Relaxed structures from a DFT study of atomic Cl adsorbed on β-Si3N4(0001) with 6.0 NH2 and 6.0 NH per nm²

They can include metastable forms and reference structures, such as a clean host or a free molecule. Learned potentials proposed many of the starting structures, and made any amorphous part.

A slab (ClH45N69Si45, net moment 1 μB), relaxed in r2SCAN+rVV10 with the first 60 atoms held:
160
Lattice="13.1581 0 0 -6.5791 11.3953 0 0 0 26" pbc="T T F"
H 10.907 0.976 5
H 6.859 1.361 5
H 1.971 1.461 5
H 4.328 4.775 5
H 0.28 5.159 5
H 8.55 5.26 5
H -2.251 8.573 5
H 6.859 8.957 5
H 1.971 9.058 5
H 4.546 1.866 5.36
H -0.657 2.727 5.36
H 9.268 3.005 5.359
H -2.033 5.664 5.36
H 5.922 6.525 5.36
H 2.689 6.803 5.359
H 4.546 9.463 5.36
H -0.657 10.323 5.36
H -3.89 10.602 5.359
N 8.772 0 6.197
Si 10.487 0.212 6.197
Si 7.731 1.379 6.197
Si 1.52 2.207 6.197
N -0.203 2.392 6.197
N 4.609 2.426 6.197
N 8.752 2.779 6.197
N 2.193 3.798 6.197
Si 3.908 4.011 6.197
Si 1.152 5.177 6.197
Si 8.099 6.006 6.197
N -1.97 6.225 6.197
N 6.376 6.191 6.197
N 2.173 6.577 6.197
N -4.386 7.597 6.197
Si -2.672 7.809 6.197
Si 7.731 8.975 6.197
Si 1.52 9.804 6.197
N -0.203 9.989 6.197
N 4.609 10.023 6.197
N -4.406 10.375 6.197
N 4.386 0 7.649
N 10.985 1.02 7.649
N 1.97 1.372 7.649
N 6.782 1.406 7.649
Si 5.059 1.591 7.649
Si -1.152 2.42 7.649
Si 9.251 3.586 7.649
N -2.193 3.799 7.649
N 4.406 4.818 7.649
N 0.203 5.205 7.649
N 8.549 5.171 7.649
Si -1.52 5.389 7.649
Si 5.427 6.218 7.649
Si 2.672 7.384 7.649
N 4.386 7.597 7.649
N -2.173 8.617 7.649
N 1.97 8.969 7.649
N 6.782 9.003 7.649
Si 5.059 9.188 7.649
Si -1.152 10.017 7.649
Si -3.908 11.183 7.649
Si 10.488 0.196 9.102
Si 7.736 1.385 9.109
Si 1.512 2.209 9.109
N -0.216 2.387 9.089
N 4.622 2.413 9.101
N 8.754 2.792 9.089
N 2.197 3.798 9.109
Si 3.916 3.998 9.106
Si 1.165 5.187 9.102
Si 8.084 6.013 9.102
N -1.959 6.217 9.089
N 6.356 6.191 9.098
N 2.183 6.594 9.098
N -4.388 7.601 9.11
Si -2.669 7.802 9.109
Si 7.737 8.989 9.106
Si 1.505 9.803 9.106
N -0.221 9.985 9.101
N 4.619 10.006 9.098
N -4.401 10.393 9.1
N 2.191 11.392 9.109
N 10.976 1.002 10.547
Si -1.177 2.407 10.545
Si 9.252 3.614 10.545
N 0.223 5.206 10.546
N 8.537 5.187 10.546
Si -1.496 5.374 10.545
N 4.386 0 10.611
N 1.955 1.39 10.566
N 6.805 1.41 10.566
Si 5.082 1.576 10.567
N -2.193 3.798 10.605
N 4.403 4.796 10.561
Si 5.413 6.202 10.571
Si 2.665 7.404 10.571
N -2.182 8.595 10.566
N 1.952 8.982 10.561
N 6.803 9.012 10.561
Si 5.08 9.184 10.571
Si -1.176 10.004 10.567
Si -3.907 11.21 10.567
N 4.386 7.597 10.657
N -0.184 2.413 11.912
N 4.558 2.438 11.938
N 8.761 2.751 11.911
N -1.998 6.231 11.911
N 6.43 6.2 11.94
N 2.154 6.526 11.939
N -0.168 10.027 11.939
N 4.574 10.066 11.94
N -4.391 10.326 11.939
Si 10.469 0.238 12.033
Si 3.889 4.006 12.035
Si 1.138 5.149 12.033
Si 8.13 6.008 12.032
Si 7.744 8.962 12.035
Si 1.525 9.822 12.035
N 8.767 0.005 12.142
Si 7.743 1.393 12.064
Si 1.501 2.211 12.064
N 2.191 3.792 12.142
N -4.379 7.599 12.142
Si -2.666 7.791 12.064
H 9.456 2.796 12.652
H -0.57 2.991 12.653
H -2.306 5.607 12.653
H 2.881 6.513 12.654
H 6.077 6.836 12.654
H 4.2 9.442 12.654
H 4.518 1.84 12.768
H -0.666 10.36 12.768
H -3.853 10.59 12.768
N 10.882 1.127 13.441
N 4.324 4.895 13.443
N 0.162 5.062 13.441
N 8.693 5.206 13.441
N 6.756 8.893 13.443
N 2.078 9.001 13.443
N 1.712 1.448 13.566
N 6.978 1.594 13.566
H 5.301 5.087 13.61
H 1.756 8.059 13.61
N -2.11 8.354 13.567
H 6.102 9.643 13.611
H 1.208 0.577 13.67
H 11.84 1.294 13.703
H 6.476 2.466 13.669
H 8.359 4.292 13.702
H -0.463 5.808 13.703
H -1.103 8.352 13.671
H 6.395 0.871 13.984
H 2.629 1.306 13.984
H -2.445 9.22 13.984
H 10.285 0.982 14.242
H 0.586 4.618 14.242
H 8.865 5.795 14.243
H 3.864 4.585 14.288
H 7.255 8.649 14.288
H 2.039 9.555 14.288
Cl 4.386 0 14.45
